Relaxed point defects in GaTi3O12Tl9 (P1)

Each is one defect in a periodic cell, named by the atoms that it adds and removes. Nearby atoms may have rearranged, and its site needn't be the most stable one. Unless it was free, the lattice is the bulk crystal's, which may come from another functional.

O in place of one Tl atom (Ga4O49Ti12Tl35, charge +1), loosely relaxed in r2SCAN:
100
Lattice="0.0466 7.6633 -9.9475 -0.0464 7.6647 9.9486 12.814 0.0003 0.0069" pbc="T T T"
Ga 1.245 7.696 -9.823
O 2.203 7.654 -8.195
Tl 4.374 7.892 -7.803
Tl 11.008 7.704 -7.157
O 8.564 7.68 -6.761
Tl 1.612 5.708 -6.719
Tl 1.521 9.669 -6.744
O 4.296 6.042 -6.494
O 4.193 9.495 -6.357
O 7.189 9.621 -5.19
O 7.244 5.771 -5.126
Ti 7.75 7.701 -5.143
O 5.673 3.889 -4.904
Ti 5.258 5.821 -4.92
Ga 5.276 9.579 -4.813
O 5.786 7.667 -4.671
O 5.705 11.544 -4.57
O 8.891 3.856 -3.758
O 8.904 7.713 -3.767
O 8.867 11.521 -3.734
O 4.257 5.755 -3.409
Tl 11.359 3.837 -3.346
Tl 11.39 7.668 -3.301
Tl 11.357 11.535 -3.318
O 4.359 9.552 -3.189
Tl 1.953 9.528 -3.024
Tl 1.808 5.861 -2.924
Tl 8.303 1.904 -2.176
Tl 8.341 5.737 -2.156
Tl 8.349 9.574 -2.161
Tl 5.32 7.64 -2.109
Tl 8.326 13.492 -2.131
Tl 5.444 11.331 -1.981
O 10.739 1.906 -1.817
Tl 5.102 3.911 -1.835
O 10.728 5.72 -1.792
O 10.701 9.597 -1.8
O 10.729 13.489 -1.793
O 2.363 3.956 -1.263
O 2.286 7.727 -1.244
O 2.252 11.452 -1.24
Ti 11.555 1.923 -0.192
O 12.037 3.82 -0.16
Ti 11.528 5.717 -0.158
Ti 11.481 9.593 -0.157
O 11.929 11.526 -0.157
Ti 11.534 13.465 -0.163
O 11.945 7.665 -0.144
O 0.774 1.949 0.119
Ti 1.222 3.825 0.141
Tl 3.589 5.984 0.147
Tl 3.575 9.409 0.124
O 0.691 5.736 0.207
Ga 1.028 7.676 0.169
O 0.626 9.611 0.246
Ti 1.078 11.486 0.153
Tl 3.703 13.037 0.177
O 0.718 13.399 0.205
O 5.414 0.453 0.306
O 10.382 1.906 1.172
O 10.368 5.706 1.221
O 10.319 9.599 1.215
O 10.361 13.487 1.202
Tl 7.864 1.935 1.649
Tl 7.901 5.733 1.631
Tl 7.905 9.563 1.597
O 2.174 11.489 1.635
Tl 7.884 13.457 1.633
O 2.197 3.895 1.69
O 2.19 7.695 1.665
Tl 4.708 3.891 2.362
Tl 5 11.301 2.486
Tl 4.859 7.638 2.61
Tl 10.935 3.804 2.816
Tl 10.933 7.66 2.805
Tl 10.931 11.53 2.805
O 8.527 3.906 3.243
Tl 1.459 5.851 3.204
O 8.482 7.71 3.197
O 8.498 11.459 3.209
Tl 1.622 9.532 3.312
O 4.052 9.549 3.789
O 3.958 5.736 4.046
Ti 7.67 3.866 4.835
O 7.139 5.769 4.821
Ti 7.683 7.687 4.819
Ti 7.679 11.508 4.814
O 7.159 9.605 4.939
O 5.684 7.666 5.159
Ga 5.225 9.577 5.233
Ti 5.202 5.804 5.328
O 8.877 7.654 6.166
Tl 11.351 7.684 6.608
O 4.409 9.544 6.936
Tl 1.877 5.7 6.957
O 4.464 6.003 7.055
Tl 1.786 9.705 7.097
Tl 4.502 7.871 8.306
O 2.283 7.6 8.566
O 12.038 7.69 9.798

O in place of one Tl atom (Ga4O49Ti12Tl35, charge -1), loosely relaxed in r2SCAN:
100
Lattice="0.0466 7.6633 -9.9475 -0.0464 7.6647 9.9486 12.814 0.0003 0.0069" pbc="T T T"
Ga 1.244 7.662 -9.746
O 2.036 7.696 -8.022
Tl 4.236 7.783 -7.593
Tl 10.953 7.681 -7.142
O 8.484 7.687 -6.837
Tl 1.428 5.641 -6.742
Tl 1.485 9.749 -6.652
O 4.111 5.966 -6.376
O 3.986 9.541 -6.217
Ti 7.702 7.723 -5.202
O 7.15 9.617 -5.195
O 7.225 5.787 -5.118
O 5.667 3.914 -4.981
Ti 5.229 5.804 -4.892
O 5.724 7.676 -4.756
Ga 5.208 9.605 -4.809
O 5.69 11.527 -4.681
O 8.917 7.727 -3.868
O 8.904 3.867 -3.831
O 8.866 11.465 -3.754
Tl 11.408 7.671 -3.36
Tl 11.415 3.801 -3.344
O 4.312 5.744 -3.337
Tl 11.374 11.522 -3.338
O 4.384 9.56 -3.133
Tl 1.975 9.584 -2.957
Tl 1.856 5.821 -2.9
Tl 8.351 1.985 -2.213
Tl 8.358 5.763 -2.242
Tl 8.363 9.54 -2.204
Tl 8.356 13.452 -2.164
Tl 5.315 7.647 -2.061
Tl 5.457 11.374 -2.009
O 10.743 1.896 -1.81
Tl 5.108 3.87 -1.788
O 10.771 5.744 -1.845
O 10.737 9.565 -1.823
O 10.784 13.443 -1.805
O 2.445 3.928 -1.279
O 2.341 7.709 -1.268
O 2.274 11.58 -1.208
Ti 11.62 1.905 -0.202
O 12.062 3.813 -0.219
Ti 11.556 5.705 -0.2
Ti 11.504 9.581 -0.176
Tl 3.757 13.373 -0.162
O 11.966 7.651 -0.1
O 11.928 11.506 -0.123
Ti 11.532 13.438 -0.14
O 0.802 1.929 0.054
Ti 1.256 3.805 0.083
O 0.723 5.722 0.094
Ga 1.064 7.666 0.13
O 0.661 9.605 0.093
Tl 3.633 5.941 0.24
Tl 3.582 9.433 0.167
Ti 1.112 11.495 0.191
O 0.661 13.364 0.415
O 5.352 1.18 0.993
O 10.538 1.899 1.227
O 10.37 5.677 1.165
O 10.319 9.573 1.194
O 10.299 13.473 1.172
Tl 7.852 1.946 1.511
O 2.187 3.878 1.644
Tl 7.88 5.739 1.593
Tl 7.866 9.543 1.596
Tl 7.818 13.468 1.582
O 2.156 7.701 1.663
O 2.147 11.36 1.687
Tl 4.776 3.518 2.15
Tl 4.858 11.41 2.397
Tl 4.884 7.639 2.635
Tl 10.894 3.826 2.821
Tl 10.913 7.633 2.767
Tl 10.886 11.506 2.768
O 8.446 11.484 3.148
O 8.456 3.947 3.218
Tl 1.505 5.802 3.225
O 8.438 7.676 3.217
Tl 1.622 9.486 3.367
O 4.032 9.565 3.742
O 3.881 5.82 3.999
Ti 7.634 3.872 4.825
Ti 7.639 7.68 4.848
Ti 7.647 11.514 4.769
O 7.128 9.616 4.925
O 7.148 5.772 4.952
O 5.645 7.666 5.148
Ga 5.173 9.61 5.217
Ti 5.115 5.771 5.293
O 8.843 7.705 6.199
Tl 11.354 7.68 6.609
O 4.328 5.743 6.93
Tl 1.881 5.819 6.93
O 4.434 9.673 6.909
Tl 2.028 9.436 7.207
Tl 5.4 7.994 8.406
O 2.366 7.433 8.77
O 12.052 7.655 9.78

O in place of one Tl atom (Ga4O49Ti12Tl35, charge -3), loosely relaxed in r2SCAN:
100
Lattice="0.0466 7.6633 -9.9475 -0.0464 7.6647 9.9486 12.814 0.0003 0.0069" pbc="T T T"
Ga 1.223 7.583 -9.786
O 2.157 7.628 -8.16
Tl 4.653 7.938 -7.908
Tl 11.077 7.636 -7.11
O 8.624 7.705 -6.752
Tl 1.59 5.766 -6.7
Tl 1.689 9.592 -6.606
O 4.11 9.587 -6.257
O 4.061 5.798 -6.191
O 7.207 5.775 -5.285
Ti 7.719 7.677 -5.161
O 7.173 9.596 -5.23
O 5.71 3.9 -4.783
Ti 5.182 5.784 -4.814
Ga 5.235 9.574 -4.794
O 5.771 7.655 -4.617
O 5.734 11.523 -4.642
O 8.876 3.905 -3.788
O 8.848 7.658 -3.774
O 8.81 11.524 -3.753
Tl 11.428 3.818 -3.316
Tl 11.316 11.554 -3.349
O 4.243 5.805 -3.25
Tl 11.493 7.679 -3.179
O 4.383 9.57 -3.121
Tl 1.979 9.531 -3.009
Tl 1.837 5.8 -2.886
Tl 8.32 1.945 -2.204
Tl 8.267 9.571 -2.218
Tl 8.449 5.751 -2.11
Tl 8.283 13.482 -2.146
Tl 5.366 7.636 -2.034
Tl 5.4 11.434 -2.011
O 10.844 5.666 -1.851
O 10.581 9.724 -1.884
O 10.755 1.908 -1.772
O 10.677 13.468 -1.79
Tl 5.12 3.809 -1.743
O 2.496 4.035 -1.33
O 2.243 7.836 -1.221
O 2.125 11.357 -1.199
O 11.936 7.777 -0.521
Ti 11.622 1.971 -0.158
Ti 11.39 9.591 -0.233
O 11.893 11.503 -0.238
Ti 11.502 13.434 -0.15
Ti 11.625 5.685 -0.124
O 0.834 1.867 0.017
O 11.807 3.826 -0.038
Tl 3.629 13.294 0.002
O 3.859 2.056 0.128
Tl 3.633 9.477 0.136
Ti 2.348 2.977 0.152
Tl 3.459 5.984 0.173
Ga 0.986 7.788 0.192
Ti 1.04 11.443 0.246
O 0.627 13.314 0.382
O 0.577 5.967 0.496
O 0.451 9.618 0.51
O 10.211 9.529 1.123
O 10.42 5.915 1.227
O 10.334 13.43 1.219
O 10.495 1.801 1.265
Tl 7.938 5.755 1.638
O 2.278 7.844 1.649
Tl 7.799 9.58 1.606
Tl 8.002 1.926 1.657
O 2.44 3.871 1.746
O 2.205 11.424 1.677
Tl 7.845 13.477 1.704
Tl 4.865 3.776 2.34
Tl 4.868 11.488 2.468
Tl 4.893 7.656 2.559
Tl 11.072 3.848 2.718
Tl 10.915 7.734 2.813
Tl 10.909 11.457 2.759
Tl 1.384 5.764 3.002
O 8.568 3.862 3.206
O 8.462 7.743 3.204
O 8.48 11.428 3.181
Tl 1.65 9.526 3.338
O 4.09 9.592 3.722
O 3.971 5.767 3.894
Ti 7.65 3.858 4.782
O 7.15 5.766 4.769
Ti 7.636 7.682 4.824
Ti 7.646 11.527 4.798
O 7.137 9.607 4.925
Ti 5.135 5.763 5.243
O 5.658 7.655 5.202
Ga 5.182 9.607 5.226
O 8.824 7.661 6.185
Tl 11.357 7.677 6.685
O 4.266 5.725 6.838
Tl 1.836 5.684 6.905
O 4.307 9.637 6.853
Tl 1.915 9.453 7.037
Tl 4.982 7.995 8.397
O 2.258 7.332 8.633
O 12.028 7.633 9.772

O in place of one Tl atom (Ga4O49Ti12Tl35, charge -2, atomic moments summing to 0.8 μB), relaxed in r2SCAN:
100
Lattice="0.0466 7.6633 -9.9475 -0.0464 7.6647 9.9486 12.814 0.0003 0.0069" pbc="T T T"
Ga 1.237 7.662 -9.732
O 2.107 7.718 -8.078
Tl 4.468 7.944 -7.956
Tl 10.965 7.681 -7.182
O 8.501 7.666 -6.855
Tl 1.555 5.774 -6.672
Tl 1.605 9.663 -6.647
O 4.105 9.549 -6.323
O 4.049 5.823 -6.161
O 7.155 9.588 -5.258
O 7.22 5.761 -5.218
Ti 7.7 7.676 -5.219
O 5.71 3.876 -4.826
Ti 5.199 5.768 -4.787
Ga 5.213 9.564 -4.838
O 5.709 11.505 -4.661
O 5.766 7.651 -4.641
O 8.932 3.867 -3.88
O 8.924 7.683 -3.892
O 8.902 11.435 -3.856
Tl 11.461 3.825 -3.355
Tl 11.434 7.647 -3.369
Tl 11.418 11.513 -3.354
O 4.319 5.775 -3.198
O 4.354 9.549 -3.166
Tl 1.926 5.797 -2.901
Tl 1.966 9.557 -2.944
Tl 8.374 1.982 -2.274
Tl 8.348 5.728 -2.274
Tl 8.391 9.533 -2.263
Tl 8.37 13.4 -2.215
Tl 5.368 7.657 -2.053
Tl 5.462 11.338 -2.028
O 10.772 1.894 -1.854
O 10.762 5.745 -1.854
O 10.769 9.564 -1.858
O 10.801 13.445 -1.832
Tl 5.107 3.655 -1.428
O 2.429 3.944 -1.233
O 2.311 7.734 -1.218
O 2.226 11.519 -1.171
O 12.057 3.821 -0.252
Ti 11.612 1.914 -0.224
Ti 11.548 5.708 -0.204
Ti 11.488 9.583 -0.181
Tl 3.766 13.371 -0.18
Ti 11.526 13.438 -0.152
O 11.952 7.651 -0.127
O 11.906 11.503 -0.136
O 0.779 1.939 0.086
Ti 1.252 3.813 0.127
O 0.698 5.729 0.174
Tl 3.634 5.999 0.211
Ga 1.048 7.675 0.182
Tl 3.589 9.482 0.177
O 0.612 9.604 0.233
Ti 1.088 11.497 0.247
O 4.924 1.877 0.371
O 0.63 13.362 0.417
O 10.483 1.933 1.177
O 10.358 5.674 1.156
O 10.271 9.565 1.154
O 10.287 13.472 1.155
Tl 7.884 1.937 1.533
Tl 7.839 5.753 1.566
Tl 7.808 9.543 1.566
Tl 7.782 13.453 1.593
O 2.175 3.894 1.691
O 2.15 7.695 1.713
O 2.141 11.389 1.733
Tl 4.785 3.686 2.189
Tl 4.774 11.478 2.511
Tl 10.886 7.648 2.744
Tl 4.826 7.683 2.686
Tl 10.856 11.504 2.749
Tl 10.897 3.831 2.805
O 8.441 3.911 3.135
O 8.413 11.448 3.103
O 8.422 7.663 3.18
Tl 1.474 5.789 3.25
Tl 1.599 9.512 3.408
O 4.009 9.574 3.866
O 3.856 5.842 4.052
Ti 7.641 11.504 4.749
Ti 7.631 3.841 4.764
Ti 7.639 7.654 4.825
O 7.149 5.745 4.882
O 7.151 9.585 4.904
O 5.663 7.643 5.215
Ti 5.114 5.752 5.314
Ga 5.206 9.603 5.303
O 8.859 7.667 6.166
Tl 11.38 7.666 6.589
O 4.309 5.681 6.936
Tl 1.865 5.763 6.938
O 4.525 9.593 7.027
Tl 2.102 9.414 7.257
Tl 5.494 7.973 8.482
O 2.309 7.387 8.745
O 12.034 7.665 9.779

Ga in place of one O atom (Ga5O47Ti12Tl36, charge +1), loosely relaxed in r2SCAN:
100
Lattice="0.0466 7.6633 -9.9475 -0.0464 7.6647 9.9486 12.814 0.0003 0.0069" pbc="T T T"
Ga 1.139 7.645 -9.901
O 2.161 7.588 -8.341
Tl 4.865 7.582 -7.555
Tl 11.047 7.725 -7.07
Tl 1.498 5.901 -6.672
Tl 1.697 9.544 -6.721
O 8.597 7.734 -6.625
O 4.129 9.513 -6.398
O 3.956 5.761 -6.056
O 7.184 5.771 -5.092
Ti 7.7 7.68 -5.064
O 7.195 9.588 -5.032
Ga 5.223 9.619 -4.907
O 5.676 3.868 -4.734
Ti 5.177 5.767 -4.727
O 5.675 7.68 -4.7
O 8.947 11.488 -3.849
O 8.813 3.829 -3.693
O 8.845 7.677 -3.662
Tl 11.329 3.833 -3.307
Tl 11.35 7.67 -3.279
O 4.332 9.837 -3.27
Tl 11.373 11.492 -3.347
O 4.355 5.777 -3.111
Tl 1.881 5.791 -2.975
Tl 1.776 9.54 -2.979
Tl 8.313 9.627 -2.28
Ga 4.463 11.445 -2.27
Tl 8.327 13.362 -2.275
Tl 8.313 1.921 -2.085
Tl 8.303 5.754 -2.079
Tl 5.351 7.815 -2.063
Tl 5.319 3.806 -1.912
O 10.717 1.902 -1.758
O 10.709 5.764 -1.754
O 10.668 9.625 -1.726
O 10.67 13.368 -1.725
O 2.373 7.73 -1.353
O 2.383 3.815 -1.289
Tl 6.678 11.515 -0.367
O 0.69 9.658 -0.17
O 0.69 13.329 -0.199
Ti 11.524 1.922 -0.136
O 11.952 3.832 -0.062
Ti 11.522 5.744 -0.137
Ti 11.453 9.563 -0.107
Ti 11.457 13.427 -0.107
Tl 3.592 1.751 0.022
O 0.713 1.931 0.005
O 0.715 5.734 -0.037
Tl 3.643 5.901 0.048
Ga 1.096 7.679 0.041
O 11.992 7.683 -0.038
Tl 3.561 9.573 -0.019
Tl 3.604 13.422 -0.033
Ti 1.154 3.831 0.06
Ti 0.98 11.494 0.21
O 11.857 11.494 0.202
O 10.363 1.911 1.249
O 10.379 5.755 1.263
O 10.323 9.483 1.298
O 10.342 13.507 1.309
Tl 7.913 1.86 1.624
O 2.121 3.851 1.589
Tl 7.915 5.797 1.628
O 2.115 7.716 1.605
O 1.907 11.506 1.712
Tl 7.92 9.5 1.805
Tl 7.931 13.499 1.811
Tl 4.856 3.782 2.288
Tl 4.829 7.79 2.403
Tl 4.674 11.473 2.543
Tl 10.95 3.826 2.84
Tl 10.993 7.62 2.881
Tl 10.925 11.491 2.876
O 8.465 3.815 3.132
Tl 1.549 5.794 3.162
O 8.542 7.633 3.32
Tl 1.54 9.432 3.318
O 8.46 11.482 3.259
O 4.021 5.812 3.684
O 3.99 9.569 3.774
Ti 7.677 3.826 4.744
O 5.66 3.854 4.816
O 7.18 5.74 4.879
Ti 7.651 7.659 4.886
O 7.101 9.563 4.878
Ti 7.621 11.501 4.866
Ti 5.16 5.697 5.062
Ga 5.163 9.572 5.214
O 5.631 7.591 5.278
O 8.8 7.656 6.282
O 4.26 5.421 6.662
Tl 11.312 7.666 6.671
Tl 1.949 9.541 6.9
O 4.381 9.555 6.897
Tl 1.68 5.796 7.013
Tl 5.341 7.608 7.895
O 2.316 7.625 8.597
O 11.945 7.645 9.909

Ga in place of one O atom (Ga5O47Ti12Tl36, charge +3), loosely relaxed in r2SCAN:
100
Lattice="0.0466 7.6633 -9.9475 -0.0464 7.6647 9.9486 12.814 0.0003 0.0069" pbc="T T T"
O 2.381 7.649 -8.601
Tl 4.957 7.654 -7.404
Tl 11.09 7.65 -7.15
Tl 1.569 5.836 -6.854
Tl 1.691 9.492 -6.772
O 8.605 7.621 -6.704
O 4.166 9.598 -6.286
O 4.012 5.715 -6.117
O 7.197 5.663 -5.156
Ti 7.73 7.568 -5.127
O 7.204 9.545 -5.136
Ti 7.658 11.364 -5.095
Ti 5.177 5.727 -4.755
O 5.725 7.604 -4.773
Ga 5.226 9.524 -4.787
O 5.709 11.579 -4.714
O 5.65 3.823 -4.647
O 8.787 3.701 -3.717
O 8.812 7.6 -3.704
O 8.757 11.592 -3.709
Tl 11.325 3.862 -3.363
Tl 11.344 7.638 -3.317
Tl 11.327 11.46 -3.346
O 4.345 5.754 -3.151
Tl 2.031 9.501 -3.085
O 4.495 9.594 -3.105
Tl 1.875 5.844 -3.017
Tl 8.411 1.85 -2.158
Tl 8.398 13.525 -2.236
Tl 8.317 5.672 -2.091
Tl 8.332 9.564 -2.094
Tl 5.461 7.679 -2.004
Tl 5.239 3.724 -1.937
Tl 5.316 11.481 -1.89
O 10.741 1.944 -1.806
O 10.687 5.717 -1.765
O 10.69 9.569 -1.8
O 10.714 13.416 -1.831
O 2.366 7.688 -1.358
O 2.388 3.874 -1.319
O 2.401 11.407 -1.328
Ti 11.555 1.914 -0.184
Ti 11.546 5.736 -0.168
Ti 11.548 9.59 -0.195
O 12.009 11.5 -0.201
O 0.775 13.391 -0.159
Ti 11.558 13.408 -0.22
O 0.767 1.93 -0.106
O 11.997 3.822 -0.087
O 12.005 7.663 -0.149
Ti 1.173 3.833 0.048
O 0.733 5.725 0.038
Tl 3.633 5.878 0.005
Ga 1.102 7.663 0.047
Tl 3.605 9.417 0.025
Ti 1.177 11.481 0.027
O 0.728 9.6 0.079
Tl 3.637 1.87 0.21
Tl 3.674 13.428 0.185
O 10.419 1.894 1.223
O 10.422 9.615 1.208
O 10.465 13.392 1.217
O 10.439 5.749 1.258
Tl 8.006 5.819 1.548
O 2.256 7.657 1.542
Tl 7.997 9.586 1.511
O 2.149 3.796 1.583
O 2.149 11.547 1.569
Tl 8.021 1.938 1.722
Tl 8.036 13.312 1.719
Tl 4.901 3.826 2.348
Tl 4.991 7.664 2.342
Tl 4.858 11.437 2.371
Tl 10.998 3.86 2.826
Tl 11.124 7.697 2.768
Tl 11.012 11.457 2.84
Tl 1.527 5.83 3.085
O 8.684 7.753 3.13
Tl 1.624 9.491 3.153
O 8.438 4.06 3.325
O 8.5 11.261 3.318
O 4.099 9.475 3.623
O 3.998 5.827 3.743
Ti 7.91 7.821 4.736
O 6.698 6.406 4.875
O 6.917 9.403 4.904
Ti 7.604 11.432 4.853
Ti 5.04 5.659 5.166
Ga 5.036 9.706 5.155
O 9.077 7.725 6.092
O 4.181 6.149 6.689
Tl 11.484 7.692 6.656
O 4.215 9.228 6.708
Tl 1.625 5.574 6.924
Tl 1.686 9.792 6.86
Ga 4.148 7.699 7.821
O 2.247 7.695 8.265
Tl 6.486 7.642 9.49
Ga 1.11 7.662 9.826
O 11.995 7.661 9.773

Ga in place of one O atom (Ga5O47Ti12Tl36, charge +5), loosely relaxed in r2SCAN:
100
Lattice="0.0466 7.6633 -9.9475 -0.0464 7.6647 9.9486 12.814 0.0003 0.0069" pbc="T T T"
O 2.306 7.621 -8.65
Tl 10.959 7.686 -7.37
Tl 4.902 7.682 -7.33
O 8.481 7.633 -6.822
Tl 1.463 5.979 -6.75
Tl 1.614 9.457 -6.649
O 4.097 9.542 -6.092
O 3.991 5.733 -5.956
O 7.177 5.637 -5.178
Ti 7.724 7.587 -5.183
O 7.179 9.563 -5.139
O 5.65 3.744 -4.619
Ti 5.218 5.715 -4.632
O 5.765 7.581 -4.646
Ga 5.245 9.494 -4.647
O 5.704 11.532 -4.566
O 8.885 3.694 -3.903
O 8.911 7.599 -3.851
O 8.882 11.605 -3.933
Tl 11.373 3.981 -3.659
Tl 11.416 11.433 -3.586
Tl 11.478 7.672 -3.46
Tl 2.121 9.417 -3.055
O 4.482 5.726 -2.981
Tl 1.473 2.404 -2.87
Tl 2.006 5.929 -2.88
O 4.58 9.548 -2.921
Tl 1.659 13.033 -2.913
Tl 8.522 13.496 -2.369
Tl 8.619 1.843 -2.29
Tl 8.468 9.575 -2.255
Tl 8.476 5.691 -2.231
O 10.965 1.99 -2.052
O 10.814 9.63 -1.958
O 10.852 13.435 -2.043
O 10.831 5.708 -1.922
Tl 5.657 7.662 -1.877
Tl 5.586 11.447 -1.792
Tl 5.516 3.993 -1.509
O 2.32 11.241 -1.229
O 2.432 4.056 -1.139
O 2.356 7.743 -1.104
O 0.793 13.405 -0.37
Ti 11.533 13.443 -0.37
O 0.805 1.974 -0.261
Ti 11.564 1.954 -0.34
Ti 11.493 9.611 -0.263
Ti 11.533 5.763 -0.244
O 12.006 7.698 -0.246
O 11.973 11.535 -0.205
O 12.007 3.848 -0.104
Tl 3.689 9.49 -0.009
Ti 1.111 11.499 0.106
Tl 3.582 1.874 0.17
Ti 1.162 3.897 0.169
Ga 1.049 7.714 0.248
Tl 3.614 13.476 0.172
O 0.679 5.765 0.303
Tl 3.619 6.013 0.258
O 0.607 9.645 0.437
O 10.278 1.919 0.932
O 10.28 5.79 1.046
O 10.218 9.606 0.987
O 10.302 13.446 0.956
Tl 7.82 5.815 1.426
Tl 7.773 9.546 1.392
Tl 7.894 1.935 1.58
O 2.075 11.763 1.636
Tl 7.884 13.341 1.589
O 2.082 3.703 1.72
O 2.064 7.678 1.858
Tl 4.717 3.781 2.497
Tl 10.853 3.849 2.623
Tl 10.972 7.698 2.579
Tl 10.83 11.507 2.602
Tl 4.501 11.422 2.669
Tl 4.381 7.897 2.891
O 8.594 7.718 2.98
O 8.301 3.931 3.12
Tl 1.143 9.612 3.086
O 8.335 11.302 3.137
Tl 1.309 5.74 3.258
O 3.936 5.729 3.96
Ti 7.933 7.706 4.631
Ti 7.597 3.747 4.751
O 6.859 6.152 4.807
Ti 7.595 11.419 4.756
O 6.988 9.319 4.93
Ti 5.122 5.616 5.27
O 3.835 8.592 5.271
Ga 5.312 9.629 5.715
O 9.205 7.643 5.877
Tl 11.602 7.662 6.386
O 4.474 6.179 6.904
Ga 3.739 7.877 7.028
O 5.065 9.144 7.511
O 2.335 7.779 8.196
Tl 6.351 7.734 9.142
O 11.995 7.691 9.735
Ga 1.087 7.684 9.76

Ga in place of one O atom (Ga5O47Ti12Tl36, charge -1), loosely relaxed in r2SCAN:
100
Lattice="0.0466 7.6633 -9.9475 -0.0464 7.6647 9.9486 12.814 0.0003 0.0069" pbc="T T T"
Ga 1.081 7.746 -9.636
O 2.187 7.795 -8.116
Tl 4.742 7.634 -7.396
Tl 10.881 7.759 -7.186
O 8.46 7.678 -6.928
Tl 1.587 9.67 -6.599
Tl 1.479 6.026 -6.479
O 4.12 9.611 -6.096
O 3.999 5.654 -5.928
Ti 7.764 7.632 -5.259
O 7.295 5.698 -5.199
O 7.272 9.581 -5.173
O 5.805 7.592 -4.881
Ti 5.299 5.719 -4.685
Ga 5.371 9.546 -4.725
O 5.817 3.835 -4.576
O 5.791 11.51 -4.56
O 9.079 3.73 -4.083
O 9.039 7.64 -3.971
O 9.002 11.552 -3.962
Tl 2.406 8.82 -3.459
Tl 11.573 3.845 -3.368
Tl 11.537 7.761 -3.417
Tl 11.648 11.564 -3.4
Tl 2.067 5.639 -2.98
O 4.565 5.803 -3.012
O 4.798 9.361 -2.973
Tl 8.434 1.943 -2.355
Tl 8.553 5.663 -2.378
Tl 8.456 9.634 -2.374
Tl 8.45 13.363 -2.279
O 10.789 1.943 -1.884
O 10.921 5.896 -1.902
Tl 5.537 11.401 -1.876
Tl 5.558 3.803 -1.832
Tl 5.882 7.61 -1.8
O 10.825 9.701 -1.849
O 10.821 13.368 -1.782
Ga 1.939 10.991 -1.657
O 2.326 7.472 -1.244
O 2.271 3.791 -1.13
Ti 11.485 1.993 -0.188
O 11.948 3.896 -0.245
Ti 11.563 5.813 -0.19
Tl 3.782 9.335 -0.234
Ti 11.514 9.639 -0.19
O 12.072 7.769 -0.081
O 0.775 9.795 -0.108
Tl 3.54 13.403 -0.105
Ti 11.45 13.495 -0.082
Tl 3.62 1.784 0.126
Tl 3.737 5.901 0.06
Ti 1.122 3.867 0.245
Ga 1.14 7.72 0.166
O 11.823 11.553 0.233
O 0.577 2.009 0.397
O 0.65 5.751 0.359
O 0.577 13.484 0.522
Ti 0.912 11.625 0.631
O 10.254 2.007 1.117
O 10.313 5.811 1.099
O 10.263 9.508 1.11
O 10.177 13.573 1.171
Tl 7.79 1.957 1.5
Tl 7.814 5.768 1.504
Tl 7.787 9.505 1.461
Tl 7.708 13.418 1.486
O 2.219 3.876 1.72
O 2.175 7.793 1.71
O 1.866 11.449 2.142
Tl 4.756 3.828 2.54
Tl 4.785 7.745 2.546
Tl 4.453 11.411 2.469
Tl 10.855 3.897 2.765
Tl 10.861 7.691 2.755
Tl 10.741 11.504 2.795
O 8.301 11.432 2.969
O 8.435 3.843 3.053
O 8.436 7.65 3.091
Tl 1.451 5.834 3.179
Tl 1.545 9.368 3.526
O 3.998 9.552 3.922
O 3.953 5.743 4.018
Ti 7.686 3.851 4.72
O 7.127 5.742 4.699
Ti 7.657 7.635 4.739
O 7.112 9.533 4.748
Ti 7.678 11.441 4.683
Ti 5.168 5.726 5.323
Ga 5.222 9.571 5.313
O 5.723 7.609 5.443
O 8.902 7.634 6.042
Tl 11.404 7.672 6.606
Tl 1.849 6.032 6.822
O 4.304 5.721 6.955
Tl 2.042 9.564 7.03
O 4.475 9.581 7.031
Tl 5.531 7.66 8.078
O 2.169 7.724 8.804
O 11.907 7.726 9.808
